Relaxed point defects in SeP2S3Br2Zn8 (P1)

Each is one defect in a periodic cell, named by the atoms that it adds and removes. Nearby atoms may have rearranged, and its site needn't be the most stable one. Unless it was free, the lattice is the bulk crystal's, which may come from another functional.

P in place of one S atom (Br20P21S29Se10Zn80, charge -1), relaxed in r2SCAN:
160
Lattice="15.8452 0.004 0.0056 7.9163 -6.8062 -12.944 -7.9214 13.5839 -6.4601" pbc="T T T"
Zn 5.99 1.968 -17.071
Zn 13.906 1.963 -17.07
Zn 11.657 5.835 -17.123
Zn 3.717 5.945 -17.138
Zn 8.15 5.833 -16.951
Zn 0.273 5.848 -16.943
Zn 9.843 2.272 -16.666
Zn 17.757 2.279 -16.666
P 7.921 1.139 -16.168
P 15.836 1.144 -16.163
S 3.952 1.178 -16.183
S 11.876 1.177 -16.17
S 2.033 4.529 -16.183
Br 5.959 4.466 -16.152
S 9.948 4.546 -16.168
P -0.016 7.974 -16.171
P 3.966 8.002 -16.18
P 7.934 7.97 -16.186
S 11.881 7.975 -16.17
Br 13.832 4.503 -16.144
Zn 17.932 -2.016 -13.854
Zn 4.188 0.949 -13.86
Zn 7.69 1.034 -13.898
Zn 15.618 1.036 -13.892
Zn 2.13 4.806 -13.878
Zn 10.01 4.782 -13.852
Zn 4.22 7.701 -13.942
Zn -0.221 7.841 -13.902
Zn 7.678 7.843 -13.92
Zn 10.019 -2.047 -13.844
Zn 12.113 0.929 -13.845
Zn 12.114 7.74 -13.849
Zn 5.815 -2.32 -13.457
Zn 5.81 4.488 -13.477
Zn 13.751 4.481 -13.451
Zn 13.736 -2.34 -13.443
S 13.863 -4.586 -12.967
Br 9.892 -4.535 -12.987
S 21.762 -4.574 -12.947
Br 17.843 -4.529 -12.939
Se 7.919 -1.201 -12.925
Se 15.838 -1.202 -12.917
P 3.955 -1.121 -12.939
P 11.882 -1.133 -12.92
S 5.921 2.226 -12.943
S 13.843 2.22 -12.933
Br 1.989 2.263 -12.928
Br 9.912 2.261 -12.924
Se 0.009 5.591 -12.925
Se 7.922 5.601 -12.917
P 3.972 5.681 -12.891
P 11.884 5.669 -12.929
S -2.006 9.012 -12.931
S 5.93 9.002 -12.906
Br 1.946 9.072 -12.877
Br 9.922 9.061 -12.917
Zn 3.733 -0.948 -10.668
Zn 11.658 5.845 -10.66
Zn 13.859 -4.888 -10.61
Zn 5.978 -4.837 -10.623
Zn 11.664 -0.975 -10.642
Zn 5.977 1.971 -10.621
Zn 13.908 1.964 -10.606
Zn 3.745 5.839 -10.637
Zn -1.932 8.757 -10.609
Zn 5.995 8.757 -10.605
Zn 8.156 -0.952 -10.495
Zn 16.068 -0.961 -10.487
Zn 0.246 5.839 -10.505
Zn 8.16 5.837 -10.497
Zn 9.904 -4.554 -10.156
Zn 17.779 -4.511 -10.206
Zn 1.923 2.289 -10.217
Zn 9.844 2.275 -10.206
Zn 1.92 9.07 -10.226
Zn 9.845 9.07 -10.207
Br 5.902 -2.27 -9.687
S 9.916 -2.224 -9.712
Br 13.863 -2.219 -9.671
S 17.87 -2.23 -9.704
S 3.953 1.194 -9.709
P 7.906 1.172 -9.702
S 11.876 1.192 -9.709
P 15.849 1.172 -9.699
Br 5.923 4.511 -9.664
Br 13.839 4.52 -9.679
S 2.021 4.556 -9.689
S 9.948 4.554 -9.702
P -0.004 7.951 -9.685
S 3.958 7.991 -9.691
P 7.924 7.951 -9.68
S 11.881 7.984 -9.696
Br -2.001 11.301 -9.692
S 2.025 11.343 -9.688
Br 5.917 11.31 -9.664
S 9.941 11.345 -9.706
Zn 10.014 -2.036 -7.405
Zn 17.932 -2.011 -7.385
Zn 4.189 0.943 -7.387
Zn 12.113 0.921 -7.391
Zn 7.691 1.04 -7.432
Zn 15.616 1.038 -7.431
Zn 2.096 4.779 -7.377
Zn 10.013 4.776 -7.387
Zn 4.195 7.743 -7.378
Zn 12.115 7.739 -7.374
Zn -0.228 7.829 -7.42
Zn 7.703 7.833 -7.413
Zn -5.834 11.571 -7.394
Zn 2.093 11.579 -7.374
Zn 5.819 -2.317 -6.985
Zn 13.735 -2.346 -7.003
Zn 5.818 4.476 -6.975
Zn 13.74 4.472 -6.982
Zn -2.104 11.267 -6.977
Zn 5.833 11.28 -6.962
Se 7.921 -1.192 -6.457
Se 15.836 -1.196 -6.451
P 3.957 -1.123 -6.468
P 11.879 -1.14 -6.463
S 5.92 2.222 -6.465
S 13.839 2.216 -6.47
Br 1.99 2.266 -6.458
Br 9.915 2.263 -6.46
P 11.88 5.669 -6.457
S -1.996 9.008 -6.458
S 5.928 9.018 -6.453
P -3.969 12.436 -6.464
Se -0.003 5.586 -6.444
Se 7.923 5.591 -6.439
P 3.961 5.676 -6.449
Br 1.995 9.058 -6.444
Br 9.912 9.05 -6.449
Se 0.001 12.389 -6.442
Se 7.928 12.399 -6.428
P 3.964 12.467 -6.45
Zn 3.735 -0.952 -4.197
Zn 11.654 -0.955 -4.197
Zn 3.74 5.841 -4.179
Zn 11.658 5.85 -4.187
Zn 5.985 1.963 -4.137
Zn 13.91 1.963 -4.144
Zn 8.164 -0.965 -4.034
Zn 16.079 -0.956 -4.03
Zn 0.247 5.828 -4.021
Zn 8.161 5.832 -4.016
Zn 1.934 2.271 -3.725
Zn 9.848 2.277 -3.74
P -0.004 1.16 -3.234
S 3.962 1.182 -3.238
P 7.925 1.157 -3.24
S 11.881 1.189 -3.241
Br -2.008 4.512 -3.216
Br 5.92 4.515 -3.215
S 2.029 4.551 -3.226
S 9.951 4.553 -3.228
Zn -0.209 1.049 -0.957
Zn 7.698 1.043 -0.969
Zn 4.198 0.933 -0.897
Zn 12.118 0.95 -0.916
